Relaxed surfaces of BaIn2Se4 (Fddd)

Miller indices refer to the conventional cell with roughly a = 13.8 Å, b = 23.0 Å, c = 23.3 Å. A slab's termination, or an adsorbate's site, needn't be the most stable one. Unless it was free, the lattice is the bulk crystal's, which may come from another functional.

A (011) slab (16 Ba, 32 In and 64 Se atoms), relaxed in r2SCAN+rVV10 with the first 40 atoms held:
112
Lattice="13.6394 0 0 0 16.015 0 0 0 30.7787" pbc="T T F"
In 2.226 4.987 12.535
In 4.593 12.994 12.535
In 8.531 4.321 13.237
In 11.928 12.328 13.237
Ba 1.705 0.126 13.407
Ba 8.525 0.126 13.407
Ba 5.115 8.134 13.407
Ba 11.934 8.134 13.407
In 11.928 3.94 13.578
In 8.531 11.947 13.578
In 4.593 3.273 14.279
In 2.226 11.281 14.279
Se 7.047 2.799 14.793
Se 3.396 5.542 14.803
Se 10.248 5.527 14.802
Se 13.412 10.807 14.793
Se 3.423 13.55 14.803
Se 10.211 13.535 14.802
Se 0.058 2.642 14.872
Se 6.762 10.649 14.872
Se 3.352 1.617 15.907
Se 3.468 9.624 15.907
Se 6.833 6.765 16.014
Se 13.621 6.767 16.029
Se 6.838 14.775 16.029
Se 13.626 14.773 16.014
Se 10.003 1.54 16.065
Se 10.456 9.547 16.065
In 12.456 1.031 16.545
In 8.003 9.039 16.545
In 5.121 0.337 17.219
In 1.699 8.345 17.219
Ba 1.705 4.133 17.372
Ba 5.115 12.14 17.372
Ba 8.525 4.212 17.45
Ba 11.934 12.219 17.45
In 8.518 0 17.603
In 11.941 8.007 17.603
In 5.636 7.313 18.277
In 1.184 15.321 18.277
Se 13.367 6.62 7.925
Se 7.092 14.627 7.925
Se 10.713 1.311 7.995
Se 3.829 1.503 8.016
Se 6.502 6.706 7.971
Se 9.747 9.318 7.995
Se 2.991 9.511 8.016
Se 0.318 14.713 7.971
In 8.778 0.158 9.197
In 1.86 0.373 9.15
In 11.681 8.165 9.197
In 4.959 8.381 9.15
In 1.413 7.925 9.367
In 5.407 15.933 9.367
Ba 11.876 4.012 9.476
Ba 8.583 12.02 9.476
In 8.253 7.778 9.608
In 12.206 15.786 9.608
Ba 5.345 4.124 9.701
Ba 1.474 12.132 9.701
Se 7.043 1.477 10.683
Se 0.174 1.557 10.721
Se 3.305 6.713 10.741
Se 13.416 9.484 10.683
Se 6.646 9.565 10.721
Se 3.515 14.721 10.741
Se 10.255 6.621 10.776
Se 10.204 14.629 10.776
Se 3.427 2.74 12.004
Se 10.243 2.692 12.041
Se 13.42 5.479 12.01
Se 6.839 5.73 11.977
Se 3.392 10.747 12.004
Se 10.216 10.7 12.041
Se 7.039 13.486 12.01
Se 13.62 13.737 11.977
Se 0.007 1.571 18.804
Se 6.77 1.616 18.762
Se 3.195 6.783 18.76
Se 0.049 9.623 18.762
Se 6.813 9.579 18.804
Se 3.625 14.791 18.76
Se 10.274 6.62 18.937
Se 10.185 14.628 18.937
Se 0.082 5.66 19.954
Se 6.738 13.667 19.954
Se 3.242 2.769 20.149
Se 9.946 2.819 20.097
Se 6.687 5.669 20.147
Se 3.577 10.776 20.149
Se 10.513 10.827 20.097
Se 0.132 13.676 20.147
In 11.613 4.649 21.093
In 8.846 12.656 21.093
Ba 11.759 0.283 21.186
Ba 8.7 8.291 21.186
Ba 5.14 0.245 21.3
Ba 1.68 8.253 21.3
In 4.797 4.398 21.469
In 2.022 12.405 21.469
In 1.42 4.069 21.569
In 5.4 12.076 21.569
In 8.357 4.044 21.727
In 12.102 12.051 21.727
Se 13.049 2.983 22.679
Se 7.41 10.99 22.679
Se 6.412 2.921 22.913
Se 3.054 5.648 22.885
Se 9.951 5.694 22.855
Se 0.407 10.928 22.913
Se 3.766 13.656 22.885
Se 10.508 13.702 22.855

A (011) slab (16 Ba, 32 In and 64 Se atoms), relaxed in r2SCAN+rVV10 with the first 48 atoms held:
112
Lattice="13.6394 0 0 0 16.015 0 0 0 31.8142" pbc="T T F"
In 12.456 1.2 12.502
In 8.003 9.207 12.502
In 5.121 0.506 13.176
In 1.699 8.513 13.176
Ba 1.705 4.301 13.329
Ba 5.115 12.309 13.329
Ba 8.525 4.38 13.407
Ba 11.934 12.388 13.407
In 8.518 0.168 13.56
In 11.941 8.176 13.56
In 5.636 7.482 14.234
In 1.184 15.489 14.234
Se 3.183 6.973 14.713
Se 3.637 14.981 14.713
Se 0.014 1.748 14.765
Se 6.801 1.746 14.75
Se 0.019 9.753 14.75
Se 6.806 9.755 14.765
Se 10.171 6.896 14.872
Se 10.288 14.904 14.872
Se 6.878 5.871 15.907
Se 13.581 13.879 15.907
Se 3.429 2.986 15.977
Se 10.216 2.971 15.975
Se 0.227 5.714 15.986
Se 3.391 10.993 15.977
Se 10.243 10.978 15.975
Se 6.593 13.721 15.986
In 11.413 5.24 16.499
In 9.046 13.247 16.499
In 5.108 4.573 17.201
In 1.711 12.581 17.201
Ba 5.115 0.379 17.371
Ba 11.934 0.379 17.371
Ba 1.705 8.387 17.371
Ba 8.525 8.387 17.371
In 1.711 4.192 17.542
In 5.108 12.2 17.542
In 9.046 3.526 18.243
In 11.413 11.534 18.243
Se 13.581 2.894 18.835
Se 6.593 3.052 18.757
Se 3.391 5.78 18.766
Se 10.243 5.795 18.767
Se 6.878 10.902 18.835
Se 0.227 11.059 18.757
Se 3.429 13.788 18.766
Se 10.216 13.803 18.767
Se 9.818 2.911 7.905
Se 13.231 5.563 7.894
Se 3.679 10.829 7.946
Se 10.498 10.835 7.92
Se 7.174 13.655 7.886
Se 3.178 2.745 8.016
Se 0.485 13.489 7.999
In 8.005 4.985 8.852
In 1.524 4.442 9.057
In 5.245 12.52 9.077
In 12.148 12.406 9.205
In 11.491 4.126 9.346
In 8.792 12.167 9.308
Ba 8.493 0.413 9.439
Ba 1.665 0.151 9.462
Ba 11.899 8.19 9.513
In 1.958 11.923 9.611
Ba 4.89 8.293 9.694
In 4.483 3.265 10.233
Se 13.486 2.832 10.623
Se 10.375 13.774 10.614
Se 6.93 3.001 10.71
Se 3.247 5.584 10.656
Se 6.918 10.884 10.658
Se 3.603 13.731 10.667
Se 10.136 5.769 10.775
Se 13.559 10.859 10.803
Se 3.221 1.695 11.941
Se 3.384 9.91 11.884
Se 10.009 1.728 12.038
Se 13.617 6.906 12.022
Se 6.825 6.953 11.964
Se 10.443 9.757 12.034
Se 6.846 14.934 11.996
Se 13.617 14.934 11.983
Se 3.443 1.831 19.977
Se 10.105 1.793 20.045
Se 6.778 7.061 19.983
Se 10.283 9.876 19.961
Se 3.234 9.862 20.105
Se 6.633 14.967 20.097
Se 13.461 14.987 20.05
Se 0.175 7.036 20.289
In 5.695 9.358 20.561
In 1.446 0.734 21.19
Ba 12.07 4.415 21.156
Ba 8.512 12.429 21.22
Ba 5.122 4.431 21.321
Ba 1.658 12.52 21.341
In 8.233 0.546 21.416
In 11.977 8.573 21.457
In 11.794 0.179 21.624
In 4.868 0.274 21.559
In 1.935 8.341 21.771
In 7.799 7.614 22.357
Se 13.346 1.829 22.816
Se 10.292 6.982 22.781
Se 6.881 10.033 22.757
Se 9.862 15.059 22.817
Se 2.918 15.178 22.783
Se 6.537 1.801 22.868
Se 0.13 9.868 22.897
Se 3.477 6.558 23.061
Se 5.747 6.48 23.859

A (001) slab (8 Ba, 16 In and 32 Se atoms), relaxed in r2SCAN+rVV10 with the first 12 atoms held:
56
Lattice="13.1681 0 0 -6.1044 11.6677 0 0 0 27.2395" pbc="T T F"
Se -3.035 5.846 12.72
Se 3.54 5.845 12.732
Se 0.472 11.657 12.732
Se 7.047 11.656 12.72
Ba 2.006 8.751 13.536
Ba -1.526 2.917 13.648
Ba 5.058 2.917 13.592
Ba -4.578 8.751 13.592
Se 1.76 2.905 14.452
Se 8.356 2.929 14.452
Se -1.289 8.73 14.464
Se 5.3 8.771 14.464
Ba -1.526 2.917 8.375
Ba 2.006 8.751 8.397
Se 3.485 5.905 8.733
Se 0.527 11.597 8.733
Se 0.008 0.112 8.762
Se 10.108 5.722 8.762
Se 7.105 7.895 10.631
Se -3.094 9.607 10.631
Se 3.631 1.952 10.684
Se 6.485 3.882 10.684
In 5.233 6.159 10.722
In -2.124 7.214 10.689
In 6.135 10.287 10.689
In -1.222 11.342 10.722
In 8.204 0.324 10.756
In 1.209 1.274 10.815
In 8.907 4.56 10.815
In 1.912 5.51 10.756
Se 0.413 7.688 10.823
Se 3.598 9.814 10.823
Se 10.012 2.123 10.869
Se 0.104 3.711 10.869
Se 4.853 1.007 16.311
Se 5.263 4.827 16.311
In 2.229 1.322 16.429
In 7.887 4.512 16.429
Se 8.644 6.945 16.363
In -1.851 7.084 16.397
In 5.863 10.418 16.397
Se -4.633 10.557 16.363
In 8.851 1.264 16.458
In 1.265 4.569 16.458
Se 1.936 7.035 16.502
In 4.506 7.294 16.474
In -0.495 10.208 16.474
Se 2.076 10.467 16.502
Se 11.447 1.209 16.554
Se -1.331 4.624 16.554
Se 1.857 2.909 18.447
Se 8.259 2.925 18.447
Se -1.379 8.717 18.427
Se 5.39 8.784 18.427
Ba 5.058 2.917 18.741
Ba -4.578 8.751 18.853

A (113) slab (16 Ba, 32 In and 64 Se atoms), relaxed in r2SCAN+rVV10 with the first 39 atoms held:
112
Lattice="13.1681 0 0 2.5725 20.8781 0 0 0 29.3522" pbc="T T F"
In 10.223 2.29 12.541
In 0.373 1.659 12.962
In 6.396 0.876 13.484
Ba 13.408 5.941 13.5
Ba 6.824 5.972 13.547
In 12.735 11.032 13.645
Se 3.522 10.901 13.702
Se 10.106 10.932 13.749
In 6.151 11.037 13.652
Se 8.88 0.41 13.803
Se 2.24 0.216 13.929
Se 3.534 6.43 14.289
Se 10.113 6.464 14.267
Se 4.801 16.896 14.271
Se 11.394 16.889 14.262
Se 5.281 3.061 14.4
Se 11.874 3.067 14.41
Se 6.578 13.507 14.409
Se 13.174 13.486 14.423
Se 7.876 19.752 14.802
Se 14.404 19.558 14.928
Se 6.824 8.987 15.014
Se 13.408 8.957 14.966
In 2.87 8.844 15.055
In 9.455 8.861 15.081
Ba 3.292 13.935 15.09
Ba 9.876 13.966 15.137
In 3.72 19.078 15.225
In 9.743 18.283 15.729
In 13.061 17.642 16.136
In 5.916 16.847 16.64
Ba 10.356 1.081 16.728
Ba 3.772 1.112 16.774
In 4.193 6.203 16.809
In 10.777 6.186 16.784
Se 6.824 6.09 16.898
Se 13.408 6.06 16.851
Se 8.4 16.367 16.937
Se 14.929 16.173 17.063
Se 8.309 5.752 7.901
Se 1.489 5.854 7.898
Se 11.47 9.004 8.291
Se 4.659 8.476 8.525
Ba 13.333 3.224 9.077
In 6.691 7.145 9.231
In 12.971 7.362 9.309
In 3.167 6.636 9.693
In 9.317 5.626 10.254
Ba 9.918 10.583 10.469
Ba 3.243 10.7 10.504
Se 6.32 15.871 10.46
Se 12.903 15.919 10.505
Se 5.108 5.233 10.661
Se 11.816 5.374 10.703
Se 11.899 0.943 11.024
Se 5.354 0.883 11.088
Se 6.571 11.375 11.076
Se 13.154 11.419 11.08
Se 9.718 18.548 11.05
Se 1.582 7.991 11.242
In 3.885 16.206 11.238
In 10.435 16.213 11.214
Se 3.142 18.541 11.155
Se 8.221 7.848 11.25
Se 8.291 3.641 11.591
Se 3.05 13.87 11.721
Se 9.657 13.861 11.727
Se 1.788 3.542 11.751
In 7.023 13.851 11.849
In 13.573 13.879 11.87
Ba 6.493 18.9 11.925
In 4.321 3.058 11.966
Ba 13.024 18.922 11.974
Se 7.057 1.516 17.442
Se 0.513 1.551 17.44
Se 1.806 12.069 17.369
Se 8.466 11.951 17.466
Se 3.547 8.642 17.585
Se 10.102 8.567 17.619
Se 4.795 18.98 17.598
Se 11.406 19.014 17.612
Se 11.316 14.639 18.006
Se 4.979 14.694 17.992
Se 10.066 4.101 18.055
In 1.014 4.017 18.248
In 7.404 3.972 18.226
Se 3.605 4.186 18.236
Ba 6.815 9.247 18.203
Ba 13.356 9.295 18.212
In 13.755 14.201 18.437
In 6.928 13.31 19.081
In 3.387 12.681 19.318
In 10.274 12.588 19.377
Se 10.653 0.925 20.011
In 0.157 1.158 19.994
In 6.537 1.17 20.009
Ba 9.712 16.864 19.959
Ba 3.147 17.036 19.951
Se 3.939 1.182 20.128
Se 5.395 11.453 20.196
Se 11.942 11.049 20.329
In 12.25 19.533 20.572
In 5.841 19.689 20.593
Se 1.821 14.116 20.722
Se 6.466 17.318 20.666
Se 7.094 3.629 20.788
Se 13.509 3.663 20.756
Se 13.058 17.242 20.827
Se 8.6 13.944 20.897
Ba 10.302 3.775 21.158
Se 9.846 19.988 21.343
Se 3.383 20.025 21.397
